Relaxed structures: Cmcm ZrGe2(010) on Fm-3m MgO(100)

5 cells of ZrGe2(010) on 8 of MgO(100), with [201] along [001]; the film is strained by −0.5% and −1.8% in the plane and +1.1% along its normal. The learned potential PET-MAD placed the film on the substrate, for up to three pairs of terminations. DFT then relaxed up to 6 Å on each side of the interface, with the rest of the substrate held and the rest of the film rigid, and the same atoms of each slab alone.

The interface (40 Ge, 72 Mg, 72 O and 20 Zr atoms), relaxed in r2SCAN+rVV10:
204
Lattice="5.9181 5.9181 0 -5.9181 5.9181 0 0 0 46.08" pbc="T T F"
O 1.477 1.479 6.579
Mg -0.003 2.959 6.595
Mg 2.956 2.959 6.595
O -1.482 4.438 6.579
O 1.477 4.438 6.579
O 4.436 4.438 6.579
Mg -2.962 5.918 6.595
Mg -0.003 5.918 6.595
Mg 2.956 5.918 6.595
Mg 5.915 5.918 6.595
O -1.482 7.397 6.579
O 1.477 7.398 6.579
O 4.436 7.397 6.579
Mg -0.003 8.877 6.595
Mg 2.956 8.877 6.595
O 1.477 10.357 6.579
Mg 1.477 1.479 8.683
O -0.003 2.958 8.702
O 2.956 2.959 8.702
Mg -1.482 4.439 8.683
Mg 1.477 4.439 8.683
Mg 4.436 4.439 8.683
O -2.962 5.918 8.702
O -0.003 5.918 8.702
O 2.956 5.918 8.702
O 5.915 5.918 8.702
Mg -1.482 7.397 8.683
Mg 1.477 7.397 8.683
Mg 4.436 7.397 8.683
O -0.003 8.877 8.702
O 2.956 8.877 8.702
Mg 1.477 10.357 8.683
O 1.478 1.479 10.795
Mg -0.002 2.959 10.778
Mg 2.957 2.959 10.778
O -1.481 4.438 10.795
O 1.478 4.438 10.795
O 4.437 4.438 10.795
Mg -2.961 5.918 10.778
Mg -0.002 5.918 10.778
Mg 2.957 5.918 10.778
Mg 5.916 5.918 10.778
O -1.481 7.397 10.795
O 1.478 7.397 10.795
O 4.437 7.397 10.795
Mg -0.002 8.877 10.778
Mg 2.957 8.877 10.778
O 1.478 10.356 10.795
O 0 0 12.878
Mg -1.48 1.48 12.878
Mg 1.48 1.48 12.878
O -2.959 2.959 12.878
O 0 2.959 12.878
O 2.959 2.959 12.878
Mg -4.439 4.439 12.878
Mg -1.48 4.439 12.878
Mg 1.479 4.439 12.878
Mg 4.439 4.439 12.878
O -2.959 5.918 12.878
O 0 5.918 12.878
O 2.959 5.918 12.878
Mg -1.48 7.398 12.878
Mg 1.479 7.398 12.878
O 0 8.877 12.878
Mg 0 0 14.97
O -1.48 1.48 14.97
O 1.48 1.48 14.97
Mg -2.959 2.959 14.97
Mg 0 2.959 14.97
Mg 2.959 2.959 14.97
O -4.439 4.439 14.97
O -1.48 4.439 14.97
O 1.479 4.439 14.97
O 4.439 4.439 14.97
Mg -2.959 5.918 14.97
Mg 0 5.918 14.97
Mg 2.959 5.918 14.97
O -1.48 7.398 14.97
O 1.479 7.398 14.97
Mg 0 8.877 14.97
O 0 0 17.063
Mg -1.48 1.48 17.063
Mg 1.48 1.48 17.063
O -2.959 2.959 17.063
O 0 2.959 17.063
O 2.959 2.959 17.063
Mg -4.439 4.439 17.063
Mg -1.48 4.439 17.063
Mg 1.479 4.439 17.063
Mg 4.439 4.439 17.063
O -2.959 5.918 17.063
O 0 5.918 17.063
O 2.959 5.918 17.063
Mg -1.48 7.398 17.063
Mg 1.479 7.398 17.063
O 0 8.877 17.063
Mg -0.001 0.001 19.16
O -1.479 1.48 19.168
Mg -2.957 2.958 19.16
Mg 0.002 2.961 19.165
Mg 2.957 2.961 19.165
O -4.438 4.439 19.152
O -1.483 4.439 19.162
O 1.48 4.439 19.158
Mg -2.958 5.92 19.16
Mg 0.002 5.917 19.165
Mg 2.958 5.916 19.165
O -4.439 7.394 19.162
O -1.479 7.398 19.168
O 1.48 7.401 19.162
Mg -0.001 8.876 19.16
O -1.476 10.356 19.163
Mg -4.438 4.439 21.216
Mg -1.479 1.479 21.265
Mg 1.479 1.48 21.27
O -2.976 2.978 21.274
O 0.002 2.96 21.256
O 2.958 2.96 21.257
Mg -1.478 4.44 21.27
Mg 1.48 4.439 21.266
Mg 4.438 4.438 21.27
O -2.978 5.901 21.274
O 0.001 5.917 21.256
O 2.958 5.917 21.256
Mg -1.479 7.398 21.265
Mg 1.48 7.396 21.27
O 0.02 8.894 21.274
O 0.018 11.817 21.274
O -1.48 1.48 23.334
O -1.48 7.398 23.335
Mg -2.913 2.936 23.378
Mg 0.018 2.955 23.371
Mg 2.964 2.978 23.373
O -1.489 4.444 23.353
O 1.481 4.438 23.397
Mg -0.004 5.899 23.373
Mg 2.942 5.923 23.372
Mg 5.873 5.941 23.38
Mg -2.936 5.964 23.38
O -4.444 7.387 23.354
O 1.484 7.407 23.353
Mg -0.022 8.832 23.379
O -1.467 10.353 23.353
O -4.435 4.438 23.625
Ge -4.416 4.437 25.715
Ge -0.883 3.244 26.311
Ge 3.9 5.634 26.303
Ge 0.315 6.83 26.29
Ge -3.217 7.97 26.298
Zr 1.508 4.441 26.792
Zr 0.33 0.883 26.88
Zr -2.045 5.62 26.878
Zr 2.687 7.996 26.883
Zr -0.859 9.177 26.884
Ge 0.908 2.668 29.047
Ge 3.28 3.837 29.043
Ge -0.264 5.042 29.041
Ge -3.818 6.212 29.047
Ge 2.109 6.211 29.047
Ge 0.917 8.585 29.049
Ge -1.451 1.481 29.058
Ge -2.636 3.85 29.055
Ge -1.45 7.398 29.06
Ge -0.266 10.947 29.055
Zr -0.859 3.256 31.238
Zr -4.41 4.439 31.238
Zr 3.876 5.623 31.238
Zr 0.325 6.807 31.238
Zr -3.226 7.99 31.238
Ge 0.325 0.889 31.993
Ge 1.509 4.439 31.993
Ge -2.042 5.623 31.993
Ge 2.692 7.99 31.993
Ge -0.859 9.174 31.993
Ge -1.45 1.482 33.743
Ge 3.285 3.849 33.743
Ge -0.266 5.033 33.743
Ge -3.817 6.216 33.743
Ge 0.918 8.584 33.743
Zr 0.918 2.666 34.496
Zr -2.633 3.849 34.496
Zr 2.101 6.216 34.496
Zr -1.45 7.4 34.496
Zr -0.266 10.951 34.496
Ge 0.327 0.89 36.693
Ge -0.855 3.256 36.697
Ge -4.406 4.44 36.697
Ge 1.51 4.441 36.693
Ge -2.04 5.624 36.693
Ge 3.879 5.623 36.697
Ge 0.328 6.807 36.697
Ge -3.223 7.991 36.697
Ge 2.694 7.991 36.693
Ge -0.857 9.175 36.693
Zr -1.452 1.48 38.864
Zr 3.282 3.847 38.864
Zr -0.269 5.031 38.864
Zr -3.82 6.214 38.864
Zr 0.915 8.582 38.864
Ge 0.915 2.664 39.599
Ge -2.635 3.847 39.599
Ge 2.099 6.215 39.599
Ge -1.452 7.398 39.599
Ge -0.268 10.949 39.599

The strained slab of Cmcm ZrGe2(010) alone (40 Ge and 20 Zr atoms), relaxed in r2SCAN+rVV10:
60
Lattice="5.9181 5.9181 0 -5.9181 5.9181 0 0 0 26.88" pbc="T T F"
Ge -0.856 3.258 6.87
Ge -4.407 4.44 6.871
Ge 3.879 5.625 6.873
Ge 0.326 6.808 6.874
Ge -3.224 7.993 6.871
Zr 0.328 0.891 7.511
Zr 1.513 4.441 7.512
Zr -2.041 5.624 7.511
Zr 2.693 7.992 7.512
Zr -0.856 9.176 7.509
Ge -1.446 1.482 9.689
Ge 0.92 2.667 9.692
Ge -2.631 3.849 9.692
Ge 3.287 3.851 9.689
Ge -0.264 5.033 9.689
Ge -3.814 6.217 9.69
Ge 2.104 6.217 9.692
Ge -1.447 7.401 9.692
Ge 0.921 8.583 9.689
Ge -0.264 10.951 9.692
Zr -0.856 3.258 11.877
Zr -4.407 4.441 11.877
Zr 3.878 5.625 11.877
Zr 0.328 6.808 11.877
Zr -3.223 7.992 11.877
Ge 0.328 0.891 12.632
Ge 1.511 4.441 12.632
Ge -2.039 5.625 12.632
Ge 2.695 7.992 12.632
Ge -0.856 9.176 12.632
Ge -1.447 1.484 14.382
Ge 3.287 3.851 14.382
Ge -0.263 5.035 14.382
Ge -3.814 6.218 14.382
Ge 0.92 8.585 14.382
Zr 0.92 2.667 15.135
Zr -2.631 3.851 15.135
Zr 2.104 6.218 15.135
Zr -1.447 7.402 15.135
Zr -0.263 10.953 15.135
Ge 0.329 0.891 17.332
Ge -0.853 3.258 17.336
Ge -4.404 4.442 17.336
Ge 1.513 4.442 17.332
Ge -2.038 5.626 17.332
Ge 3.882 5.625 17.336
Ge 0.331 6.809 17.336
Ge -3.22 7.993 17.336
Ge 2.697 7.993 17.332
Ge -0.854 9.177 17.332
Zr -1.45 1.482 19.503
Zr 3.285 3.849 19.503
Zr -0.266 5.032 19.503
Zr -3.817 6.216 19.503
Zr 0.918 8.583 19.503
Ge 0.918 2.666 20.238
Ge -2.633 3.849 20.238
Ge 2.102 6.217 20.238
Ge -1.449 7.4 20.238
Ge -0.266 10.951 20.238

The interface (40 Ge, 72 Mg, 72 O and 20 Zr atoms), relaxed in r2SCAN+rVV10:
204
Lattice="5.9181 5.9181 0 -5.9181 5.9181 0 0 0 46.08" pbc="T T F"
O 1.477 1.479 6.8
Mg -0.003 2.959 6.816
Mg 2.956 2.959 6.816
O -1.482 4.438 6.8
O 1.477 4.438 6.8
O 4.436 4.438 6.8
Mg -2.962 5.918 6.816
Mg -0.003 5.918 6.816
Mg 2.956 5.918 6.816
Mg 5.915 5.918 6.816
O -1.482 7.397 6.8
O 1.477 7.398 6.8
O 4.436 7.397 6.8
Mg -0.003 8.877 6.816
Mg 2.956 8.877 6.816
O 1.477 10.357 6.8
Mg 1.477 1.479 8.904
O -0.003 2.958 8.923
O 2.956 2.959 8.923
Mg -1.482 4.439 8.904
Mg 1.477 4.439 8.904
Mg 4.436 4.439 8.904
O -2.962 5.918 8.923
O -0.003 5.918 8.923
O 2.956 5.918 8.923
O 5.915 5.918 8.923
Mg -1.482 7.397 8.904
Mg 1.477 7.397 8.904
Mg 4.436 7.397 8.904
O -0.003 8.877 8.923
O 2.956 8.877 8.923
Mg 1.477 10.357 8.904
O 1.478 1.479 11.016
Mg -0.002 2.959 10.998
Mg 2.957 2.959 10.998
O -1.481 4.438 11.016
O 1.478 4.438 11.016
O 4.437 4.438 11.016
Mg -2.961 5.918 10.998
Mg -0.002 5.918 10.998
Mg 2.957 5.918 10.998
Mg 5.916 5.918 10.998
O -1.481 7.397 11.016
O 1.478 7.397 11.016
O 4.437 7.397 11.016
Mg -0.002 8.877 10.998
Mg 2.957 8.877 10.998
O 1.478 10.356 11.016
O 0 0 13.098
Mg -1.48 1.48 13.098
Mg 1.48 1.48 13.098
O -2.959 2.959 13.098
O 0 2.959 13.098
O 2.959 2.959 13.098
Mg -4.439 4.439 13.098
Mg -1.48 4.439 13.098
Mg 1.479 4.439 13.098
Mg 4.439 4.439 13.098
O -2.959 5.918 13.098
O 0 5.918 13.098
O 2.959 5.918 13.098
Mg -1.48 7.398 13.098
Mg 1.479 7.398 13.098
O 0 8.877 13.098
Mg 0 0 15.191
O -1.48 1.48 15.191
O 1.48 1.48 15.191
Mg -2.959 2.959 15.191
Mg 0 2.959 15.191
Mg 2.959 2.959 15.191
O -4.439 4.439 15.191
O -1.48 4.439 15.191
O 1.479 4.439 15.191
O 4.439 4.439 15.191
Mg -2.959 5.918 15.191
Mg 0 5.918 15.191
Mg 2.959 5.918 15.191
O -1.48 7.398 15.191
O 1.479 7.398 15.191
Mg 0 8.877 15.191
O 0 0 17.283
Mg -1.48 1.48 17.283
Mg 1.48 1.48 17.283
O -2.959 2.959 17.283
O 0 2.959 17.283
O 2.959 2.959 17.283
Mg -4.439 4.439 17.283
Mg -1.48 4.439 17.283
Mg 1.479 4.439 17.283
Mg 4.439 4.439 17.283
O -2.959 5.918 17.283
O 0 5.918 17.283
O 2.959 5.918 17.283
Mg -1.48 7.398 17.283
Mg 1.479 7.398 17.283
O 0 8.877 17.283
Mg 0.004 0.003 19.387
O -1.48 1.48 19.387
Mg -0.002 2.952 19.38
O -4.439 4.439 19.383
O -1.488 4.433 19.385
O 1.479 4.439 19.367
Mg -2.957 5.915 19.388
Mg -0.009 5.919 19.381
Mg 2.96 5.925 19.38
O -4.432 7.39 19.386
O -1.48 7.398 19.389
O 1.472 7.405 19.385
Mg -2.951 8.876 19.381
Mg -0.003 8.88 19.388
Mg 2.954 8.875 19.387
O -1.472 10.363 19.385
Mg 1.479 4.438 21.419
Mg -1.48 1.48 21.491
O 0.003 2.943 21.457
Mg -4.439 4.439 21.463
Mg -1.5 4.418 21.5
Mg 4.457 4.459 21.499
O -5.886 5.908 21.519
O -2.971 5.888 21.523
O -0.02 5.914 21.459
O 2.955 5.935 21.455
Mg -4.417 7.382 21.5
Mg -1.48 7.398 21.498
Mg 1.457 7.414 21.499
O -2.941 8.881 21.459
O 0.01 8.908 21.522
O 2.926 8.888 21.519
O 1.478 4.439 23.434
Mg 0.039 2.926 23.529
Mg 2.995 3.006 23.532
Mg -0.036 5.872 23.529
Mg 2.918 5.951 23.526
O -1.479 4.374 23.593
O 4.435 4.502 23.588
O -4.381 7.41 23.593
O -1.479 7.397 23.588
O 1.421 7.387 23.588
O 4.437 7.398 23.569
Mg -0.013 0.051 23.689
Mg -2.916 5.93 23.708
Mg 2.968 8.826 23.69
Mg -0.044 8.866 23.706
O -4.441 4.44 24.025
Ge 1.469 4.443 25.673
Zr 1.467 10.361 26.352
Zr -0.873 3.359 26.545
Zr 0.373 6.768 26.521
Zr -3.359 8.037 26.525
Zr 3.808 5.525 26.551
Ge 0.235 0.903 26.83
Ge -2.103 5.69 26.806
Ge 2.698 7.982 26.832
Ge -0.882 9.113 26.781
Ge 3.149 3.857 28.614
Ge -0.217 5.029 28.614
Ge -3.882 6.208 28.692
Ge 4.424 7.404 28.726
Ge 0.89 8.598 28.687
Zr 0.87 2.655 29.54
Zr -2.661 3.868 29.498
Zr 2.059 6.234 29.54
Zr -1.495 7.402 29.502
Zr -0.329 10.938 29.5
Ge 0.281 0.893 31.678
Ge -0.903 3.26 31.682
Ge 1.464 4.444 31.678
Ge -2.086 5.628 31.678
Ge 3.832 5.627 31.682
Ge 0.281 6.811 31.682
Ge -3.27 7.994 31.682
Ge 2.648 7.995 31.678
Ge -0.903 9.179 31.678
Ge 1.464 10.361 31.682
Zr 3.238 3.852 33.875
Zr -0.313 5.035 33.875
Zr -3.864 6.219 33.875
Zr 4.422 7.402 33.875
Zr 0.871 8.586 33.875
Ge 0.871 2.668 34.63
Ge -2.68 3.852 34.63
Ge 2.055 6.219 34.63
Ge -1.496 7.403 34.63
Ge -0.313 10.954 34.63
Ge -0.906 3.256 36.462
Ge 3.829 5.623 36.462
Ge 0.278 6.807 36.462
Ge -3.273 7.99 36.462
Ge 1.462 10.358 36.462
Zr 0.278 0.89 37.01
Zr 1.461 4.441 37.01
Zr -2.09 5.624 37.01
Zr 2.645 7.992 37.01
Zr -0.906 9.175 37.01
Ge 0.874 2.671 39.305
Ge -2.677 3.855 39.305
Ge 3.237 3.854 39.324
Ge -0.314 5.037 39.324
Ge -3.865 6.221 39.324
Ge 2.057 6.222 39.305
Ge -1.493 7.406 39.305
Ge 4.421 7.404 39.324
Ge 0.87 8.588 39.324
Ge -0.31 10.957 39.305

The strained slab of Cmcm ZrGe2(010) alone (40 Ge and 20 Zr atoms), relaxed in r2SCAN+rVV10:
60
Lattice="5.9181 5.9181 0 -5.9181 5.9181 0 0 0 25.92" pbc="T T F"
Ge 0.273 0.895 6.524
Ge 1.456 4.446 6.524
Ge -2.095 5.63 6.523
Ge 2.64 7.997 6.526
Ge -0.911 9.181 6.525
Zr -0.911 3.263 6.574
Zr 3.823 5.63 6.574
Zr 0.272 6.813 6.574
Zr -3.278 7.997 6.574
Zr 1.456 10.364 6.574
Ge 3.229 3.855 8.672
Ge -0.322 5.039 8.672
Ge -3.873 6.222 8.672
Ge 4.413 7.406 8.672
Ge 0.862 8.589 8.672
Zr 0.862 2.671 9.521
Zr -2.689 3.855 9.521
Zr 2.045 6.222 9.521
Zr -1.506 7.406 9.521
Zr -0.322 10.957 9.521
Ge 0.27 0.896 11.689
Ge -0.914 3.263 11.693
Ge 1.454 4.447 11.689
Ge -2.097 5.631 11.689
Ge 3.821 5.63 11.693
Ge 0.27 6.814 11.693
Ge -3.281 7.997 11.693
Ge 2.637 7.998 11.689
Ge -0.914 9.182 11.689
Ge 1.454 10.364 11.693
Zr 3.227 3.854 13.886
Zr -0.324 5.038 13.886
Zr -3.874 6.222 13.886
Zr 4.411 7.405 13.886
Zr 0.86 8.589 13.886
Ge 0.86 2.671 14.64
Ge -2.691 3.855 14.64
Ge 2.044 6.222 14.64
Ge -1.507 7.406 14.64
Ge -0.323 10.957 14.64
Ge -0.916 3.259 16.473
Ge 3.818 5.626 16.473
Ge 0.267 6.81 16.473
Ge -3.284 7.993 16.473
Ge 1.451 10.361 16.473
Zr 0.267 0.893 17.021
Zr 1.451 4.444 17.021
Zr -2.1 5.627 17.021
Zr 2.634 7.995 17.021
Zr -0.917 9.178 17.021
Ge 0.863 2.674 19.316
Ge -2.688 3.858 19.316
Ge 3.226 3.857 19.335
Ge -0.325 5.04 19.335
Ge -3.875 6.224 19.335
Ge 2.047 6.225 19.316
Ge -1.504 7.408 19.316
Ge 4.41 7.407 19.335
Ge 0.859 8.591 19.335
Ge -0.321 10.959 19.316

The interface (40 Ge, 72 Mg, 72 O and 20 Zr atoms), relaxed in r2SCAN+rVV10:
204
Lattice="5.9181 5.9181 0 -5.9181 5.9181 0 0 0 46.08" pbc="T T F"
O 1.477 1.479 6.711
Mg -0.003 2.959 6.727
Mg 2.956 2.959 6.727
O -1.482 4.438 6.711
O 1.477 4.438 6.711
O 4.436 4.438 6.711
Mg -2.962 5.918 6.727
Mg -0.003 5.918 6.727
Mg 2.956 5.918 6.727
Mg 5.915 5.918 6.727
O -1.482 7.397 6.711
O 1.477 7.398 6.711
O 4.436 7.397 6.711
Mg -0.003 8.877 6.727
Mg 2.956 8.877 6.727
O 1.477 10.357 6.711
Mg 1.477 1.479 8.815
O -0.003 2.958 8.834
O 2.956 2.959 8.834
Mg -1.482 4.439 8.815
Mg 1.477 4.439 8.815
Mg 4.436 4.439 8.815
O -2.962 5.918 8.834
O -0.003 5.918 8.834
O 2.956 5.918 8.834
O 5.915 5.918 8.834
Mg -1.482 7.397 8.815
Mg 1.477 7.397 8.815
Mg 4.436 7.397 8.815
O -0.003 8.877 8.834
O 2.956 8.877 8.834
Mg 1.477 10.357 8.815
O 1.478 1.479 10.927
Mg -0.002 2.959 10.91
Mg 2.957 2.959 10.91
O -1.481 4.438 10.927
O 1.478 4.438 10.927
O 4.437 4.438 10.927
Mg -2.961 5.918 10.91
Mg -0.002 5.918 10.91
Mg 2.957 5.918 10.91
Mg 5.916 5.918 10.91
O -1.481 7.397 10.927
O 1.478 7.397 10.927
O 4.437 7.397 10.927
Mg -0.002 8.877 10.91
Mg 2.957 8.877 10.91
O 1.478 10.356 10.927
O 0 0 13.01
Mg -1.48 1.48 13.01
Mg 1.48 1.48 13.01
O -2.959 2.959 13.01
O 0 2.959 13.01
O 2.959 2.959 13.01
Mg -4.439 4.439 13.01
Mg -1.48 4.439 13.01
Mg 1.479 4.439 13.01
Mg 4.439 4.439 13.01
O -2.959 5.918 13.01
O 0 5.918 13.01
O 2.959 5.918 13.01
Mg -1.48 7.398 13.01
Mg 1.479 7.398 13.01
O 0 8.877 13.01
Mg 0 0 15.102
O -1.48 1.48 15.102
O 1.48 1.48 15.102
Mg -2.959 2.959 15.102
Mg 0 2.959 15.102
Mg 2.959 2.959 15.102
O -4.439 4.439 15.102
O -1.48 4.439 15.102
O 1.479 4.439 15.102
O 4.439 4.439 15.102
Mg -2.959 5.918 15.102
Mg 0 5.918 15.102
Mg 2.959 5.918 15.102
O -1.48 7.398 15.102
O 1.479 7.398 15.102
Mg 0 8.877 15.102
O 0 0 17.195
Mg -1.48 1.48 17.195
Mg 1.48 1.48 17.195
O -2.959 2.959 17.195
O 0 2.959 17.195
O 2.959 2.959 17.195
Mg -4.439 4.439 17.195
Mg -1.48 4.439 17.195
Mg 1.479 4.439 17.195
Mg 4.439 4.439 17.195
O -2.959 5.918 17.195
O 0 5.918 17.195
O 2.959 5.918 17.195
Mg -1.48 7.398 17.195
Mg 1.479 7.398 17.195
O 0 8.877 17.195
O -1.479 1.479 19.296
O 1.48 1.479 19.294
Mg -2.959 2.958 19.293
Mg 0.001 2.958 19.293
Mg 2.959 2.959 19.293
O -4.438 4.438 19.296
O -1.479 4.438 19.297
O 1.48 4.439 19.296
O 4.439 4.438 19.298
Mg -5.917 5.918 19.293
Mg -2.959 5.918 19.293
Mg 0 5.919 19.293
Mg 2.959 5.918 19.293
O -1.48 7.398 19.296
O 1.48 7.397 19.294
Mg 0.001 8.877 19.293
Mg -1.478 1.478 21.395
Mg 1.48 1.479 21.393
O 0.005 2.955 21.394
O 2.955 2.958 21.396
Mg -4.437 4.437 21.395
Mg -1.479 4.438 21.394
Mg 1.479 4.439 21.395
Mg 4.439 4.438 21.395
O -5.914 5.919 21.395
O -2.963 5.921 21.394
O 0.003 5.921 21.395
O 2.957 5.919 21.396
Mg -1.48 7.398 21.395
Mg 1.48 7.397 21.394
O 0.003 8.875 21.396
O 2.957 8.873 21.393
O -1.474 1.474 23.505
Mg -2.951 2.962 23.486
Mg -0.008 2.964 23.489
Mg 2.963 2.966 23.488
O -4.435 4.436 23.512
O -1.479 4.437 23.478
O 1.477 4.439 23.515
O 4.439 4.438 23.493
Mg -2.95 5.911 23.488
Mg -0.008 5.913 23.49
Mg 2.966 5.914 23.491
O -4.438 7.396 23.538
O -1.485 7.402 23.507
O 1.481 7.397 23.53
Mg -0.005 8.88 23.493
Mg -0.002 11.827 23.488
Ge -2.037 2.623 26.577
Ge -0.838 6.15 26.569
Ge -4.403 7.346 26.617
Ge 1.519 7.344 26.64
Ge -3.17 5.036 26.749
Ge 2.759 4.964 26.661
Ge 0.28 9.73 26.656
Ge 0.29 3.737 26.752
Ge 5.058 6.13 26.801
Ge -2.013 8.567 26.801
Zr 0.942 5.543 28.943
Zr 2.097 9.148 28.942
Zr -0.266 2.006 28.998
Zr -2.611 6.77 28.993
Zr -1.439 10.307 29.043
Ge 2.103 3.195 29.612
Ge -1.44 4.387 29.583
Ge -4.98 5.579 29.611
Ge 3.277 6.769 29.585
Ge -0.238 7.924 29.584
Ge 0.336 3.795 31.39
Ge -3.215 4.979 31.39
Ge 5.071 6.162 31.39
Ge 1.52 7.346 31.39
Ge -2.031 8.53 31.39
Zr -2.031 2.612 32.143
Zr 2.704 4.979 32.143
Zr -0.847 6.163 32.143
Zr -4.398 7.346 32.143
Zr 0.336 9.714 32.143
Ge -0.255 2.018 34.338
Ge 2.113 3.203 34.334
Ge -1.438 4.386 34.334
Ge -4.989 5.57 34.334
Ge 0.929 5.569 34.338
Ge -2.622 6.753 34.338
Ge 3.296 6.754 34.334
Ge -0.254 7.937 34.334
Ge 2.113 9.12 34.338
Ge -1.438 10.304 34.338
Zr 0.334 3.792 36.508
Zr -3.217 4.976 36.508
Zr 5.069 6.159 36.508
Zr 1.518 7.343 36.508
Zr -2.033 8.527 36.508
Ge -2.033 2.61 37.322
Ge 2.702 4.977 37.322
Ge -0.849 6.161 37.322
Ge -4.4 7.345 37.322
Ge 0.334 9.712 37.322
Ge -0.255 2.016 39.437
Zr 2.11 3.201 39.358
Zr -1.441 4.385 39.358
Zr -4.992 5.569 39.358
Ge 0.929 5.567 39.437
Ge -2.622 6.75 39.437
Zr 3.294 6.752 39.358
Zr -0.257 7.936 39.358
Ge 2.112 9.118 39.437
Ge -1.438 10.301 39.437

The strained slab of Cmcm ZrGe2(010) alone (40 Ge and 20 Zr atoms), relaxed in r2SCAN+rVV10:
60
Lattice="5.9181 5.9181 0 -5.9181 5.9181 0 0 0 25.92" pbc="T T F"
Ge 1.375 1.46 6.044
Ge 2.86 4.936 6.046
Ge -0.841 6.156 6.049
Ge -2.113 2.641 6.729
Ge 0.382 3.787 6.712
Ge -3.219 4.949 6.716
Ge 5.075 6.157 6.706
Ge 1.532 7.365 6.717
Ge -2.07 8.525 6.713
Ge 0.427 9.673 6.728
Zr 0.924 5.566 8.829
Zr -2.61 6.747 8.829
Zr -0.267 2.011 8.884
Zr -1.419 10.302 8.884
Zr 2.116 9.115 9.008
Ge 2.116 3.197 9.454
Ge -1.425 4.393 9.511
Ge -4.979 5.583 9.499
Ge 3.293 6.73 9.5
Ge -0.261 7.92 9.511
Ge 0.341 3.789 11.29
Ge -3.21 4.973 11.29
Ge 5.075 6.156 11.29
Ge 1.524 7.34 11.29
Ge -2.027 8.524 11.29
Zr -2.026 2.606 12.043
Zr 2.708 4.973 12.043
Zr -0.843 6.157 12.043
Zr -4.394 7.34 12.043
Zr 0.341 9.707 12.043
Ge -0.25 2.012 14.239
Ge 2.117 3.197 14.235
Ge -1.434 4.38 14.235
Ge -4.985 5.564 14.235
Ge 0.933 5.563 14.239
Ge -2.618 6.747 14.239
Ge 3.301 6.747 14.235
Ge -0.25 7.931 14.235
Ge 2.117 9.114 14.239
Ge -1.434 10.297 14.239
Zr 0.339 3.786 16.409
Zr -3.212 4.969 16.409
Zr 5.073 6.153 16.409
Zr 1.522 7.337 16.409
Zr -2.029 8.52 16.409
Ge -2.029 2.604 17.223
Ge 2.706 4.971 17.223
Ge -0.845 6.155 17.223
Ge -4.396 7.338 17.223
Ge 0.339 9.706 17.223
Ge -0.25 2.01 19.338
Zr 2.114 3.195 19.258
Zr -1.437 4.379 19.258
Zr -4.987 5.562 19.258
Ge 0.933 5.561 19.338
Ge -2.618 6.744 19.338
Zr 3.298 6.746 19.258
Zr -0.253 7.93 19.258
Ge 2.117 9.111 19.338
Ge -1.434 10.295 19.338
